Relaxed surfaces of Rh2HfGa (I4/mmm)

Miller indices refer to the conventional cell with roughly a = 4.2 Å, c = 7.0 Å. A slab's termination, or an adsorbate's site, needn't be the most stable one. Unless it was free, the lattice is the bulk crystal's, which may come from another functional.

A (112) slab (7 Ga, 7 Hf and 14 Rh atoms), relaxed in r2SCAN:
28
Lattice="4.5577 0 0 0 5.9504 0 0 0 28.523" pbc="T T F"
Ga 2.294 0 7.406
Hf 2.306 2.975 7.522
Rh 0.013 1.428 7.642
Rh 0.013 4.523 7.642
Rh 2.332 1.494 9.746
Ga 0.079 2.975 9.705
Rh 2.332 4.456 9.746
Hf 0.073 0 9.769
Ga 2.584 0 12.003
Rh 0.292 1.495 12
Hf 2.58 2.975 12.01
Rh 0.292 4.455 12
Hf 0.673 0 14.261
Rh 2.952 1.485 14.261
Ga 0.673 2.975 14.261
Rh 2.952 4.466 14.261
Ga 3.32 0 16.52
Rh 1.055 1.495 16.523
Hf 3.324 2.975 16.513
Rh 1.055 4.455 16.523
Hf 1.274 0 18.754
Rh 3.572 1.494 18.777
Ga 1.267 2.975 18.818
Rh 3.572 4.456 18.777
Rh 1.334 1.428 20.881
Rh 1.334 4.523 20.881
Hf 3.598 2.975 21.001
Ga 3.61 0 21.117

A (213) slab (16 Ga, 16 Hf and 32 Rh atoms), relaxed in r2SCAN:
64
Lattice="9.1153 0 0 1.9422 9.2058 0 0 0 26.6546" pbc="T T F"
Ga 4.983 8.66 7.699
Rh 0.851 0.868 8.044
Rh 5.132 0.913 8.078
Hf 7.587 2.288 8.31
Hf 2.973 2.352 8.33
Rh 5.254 3.813 8.77
Rh 9.756 3.788 8.772
Ga 2.922 5.202 8.883
Ga 7.468 5.182 8.877
Rh 9.69 6.516 9.418
Rh 5.127 6.633 9.367
Hf 2.797 8.027 9.612
Hf 7.42 8.031 9.575
Rh 7.677 0.314 10.017
Rh 3.129 0.328 10.137
Ga 0.817 1.753 10.413
Ga 5.382 1.77 10.419
Rh 3.052 3.197 10.834
Rh 7.594 3.198 10.779
Hf 5.322 4.658 11.157
Hf 9.889 4.65 11.178
Rh 3.029 6.086 11.539
Rh 7.557 6.087 11.498
Ga 5.301 7.529 11.838
Ga 9.851 7.535 11.82
Rh 2.964 8.971 12.198
Rh 7.519 8.973 12.164
Hf 7.853 1.19 12.588
Hf 3.297 1.193 12.651
Rh 5.572 2.647 12.949
Rh 1.003 2.636 12.96
Ga 3.294 4.115 13.347
Ga 7.841 4.113 13.307
Rh 5.563 5.581 13.706
Rh 10.132 5.591 13.694
Hf 7.838 7.035 14.004
Hf 3.282 7.038 14.066
Rh 5.558 8.46 14.49
Rh 10.113 8.463 14.456
Ga 1.284 0.693 14.835
Ga 5.834 0.699 14.817
Rh 8.106 2.142 15.116
Rh 3.578 2.141 15.156
Hf 1.246 3.578 15.476
Hf 5.813 3.57 15.497
Rh 8.083 5.031 15.821
Rh 3.541 5.03 15.876
Ga 5.753 6.458 16.235
Ga 10.318 6.475 16.242
Rh 8.006 7.9 16.518
Rh 3.457 7.914 16.638
Hf 8.338 0.201 17.043
Hf 3.715 0.197 17.08
Rh 1.445 1.711 17.237
Rh 6.008 1.595 17.288
Ga 3.667 3.046 17.778
Ga 8.213 3.026 17.772
Rh 1.379 4.44 17.882
Rh 5.881 4.415 17.885
Hf 3.548 5.94 18.345
Hf 8.162 5.876 18.325
Rh 6.003 7.315 18.577
Rh 10.283 7.36 18.61
Ga 8.094 8.774 18.956

A (100) slab (7 Ga, 7 Hf and 14 Rh atoms), relaxed in r2SCAN:
28
Lattice="4.2076 0 0 0 6.9051 0 0 0 27.6228" pbc="T T F"
Ga 0 3.453 7.346
Hf 0 0 7.451
Rh 2.104 1.787 7.595
Rh 2.104 5.118 7.595
Ga 2.104 0 9.532
Rh 0 1.669 9.601
Hf 2.104 3.453 9.59
Rh 0 5.236 9.601
Hf 0 0 11.706
Rh 2.104 1.716 11.717
Ga 0 3.453 11.69
Rh 2.104 5.189 11.717
Ga 2.104 0 13.811
Rh 0 1.732 13.811
Hf 2.104 3.453 13.811
Rh 0 5.173 13.811
Hf 0 0 15.916
Rh 2.104 1.716 15.906
Ga 0 3.453 15.933
Rh 2.104 5.189 15.906
Rh 0 1.669 18.022
Hf 2.104 3.453 18.033
Rh 0 5.236 18.022
Ga 2.104 0 18.091
Rh 2.104 1.787 20.028
Rh 2.104 5.118 20.028
Hf 0 0 20.172
Ga 0 3.453 20.277

A (101) slab (8 Ga, 8 Hf and 16 Rh atoms), relaxed in r2SCAN:
32
Lattice="4.5577 0 0 -0.6732 7.465 0 0 0 29.3724" pbc="T T F"
Ga 2.288 6.043 7.674
Rh -0.053 7.093 8.542
Rh 2.384 3.605 8.556
Hf 2.873 0.966 9.25
Hf 0.105 4.629 9.224
Rh 0.508 2.106 10.231
Rh 2.364 5.899 10.269
Ga 2.712 3.338 11.092
Ga 0.085 7.067 11.076
Rh 2.966 0.836 11.975
Rh 0.345 4.561 11.968
Hf 0.681 2.021 12.884
Hf 2.625 5.75 12.909
Rh 2.949 3.204 13.787
Rh 0.327 6.95 13.778
Ga 3.292 0.661 14.69
Ga 0.67 4.393 14.683
Rh 1.013 1.85 15.585
Rh 2.962 5.569 15.594
Hf 3.28 3.032 16.488
Hf 0.664 6.768 16.463
Rh 3.617 0.492 17.404
Rh 0.996 4.217 17.397
Ga 1.25 1.715 18.28
Ga 3.204 5.452 18.296
Rh 3.454 2.947 19.141
Rh 0.925 6.619 19.103
Hf 3.857 0.424 20.149
Hf 1.089 4.088 20.123
Rh 1.578 1.448 20.816
Rh 3.342 5.426 20.83
Ga 1.001 6.475 21.698
